Relaxed crystal structures

K4CdO3 (Cc), relaxed in r2SCAN:
{"group": "Cc", "cell": {"a": 12.37, "b": 6.665, "c": 9.308, "beta": 113.63}, "sites": [["K", "4a", 0, 0.1595, 0], ["K", "4a", 0.0969, 0.331, 0.6824], ["K", "4a", 0.1944, 0.2176, 0.3987], ["K", "4a", 0.2717, 0.3419, 0.0823], ["Cd", "4a", 0.3694, 0.1421, 0.8002], ["O", "4a", 0.0369, 0.4933, 0.3962], ["O", "4a", 0.2056, 0.0021, 0.157], ["O", "4a", 0.3243, 0.4423, 0.839]]}

K2CdGeS4 (I-42m), relaxed in r2SCAN:
{"group": "I-42m", "cell": {"a": 7.732, "c": 6.599}, "sites": [["K", "4c", 0, 0.5, 0], ["Cd", "2a", 0, 0, 0], ["Ge", "2b", 0, 0, 0.5], ["S", "8i", 0.1601, 0.1601, 0.2879]]}

K2BaCdP2 (Pmc21), relaxed in r2SCAN:
{"group": "Pmc2_1", "cell": {"a": 4.678, "b": 9.238, "c": 8.004}, "sites": [["K", "2a", 0, 0.1642, 0], ["K", "2b", 0.5, 0.0769, 0.3297], ["Ba", "2a", 0, 0.4415, 0.3515], ["Cd", "2b", 0.5, 0.3171, 0.6931], ["P", "2a", 0, 0.1795, 0.6105], ["P", "2b", 0.5, 0.3933, 0.0532]]}

K2SrCdP2 (Pmc21), relaxed in r2SCAN:
{"group": "Pmc2_1", "cell": {"a": 4.569, "b": 9.236, "c": 7.685}, "sites": [["K", "2a", 0, 0.1642, 0], ["K", "2b", 0.5, 0.0808, 0.3211], ["Sr", "2a", 0, 0.4476, 0.352], ["Cd", "2b", 0.5, 0.3218, 0.6884], ["P", "2a", 0, 0.186, 0.5958], ["P", "2b", 0.5, 0.3964, 0.0571]]}

K2CdGeS4 (C2), relaxed in r2SCAN:
{"group": "C2", "cell": {"a": 8.708, "b": 9.589, "c": 6.47, "beta": 124.17}, "sites": [["K", "2a", 0, 0.357, 0], ["K", "2b", 0, 0.5824, 0.5], ["Cd", "2a", 0, -0.0482, 0], ["Ge", "2b", 0, -0.0112, 0.5], ["S", "4c", 0.1769, 0.1027, 0.8617], ["S", "4c", 0.182, 0.8552, 0.438]]}
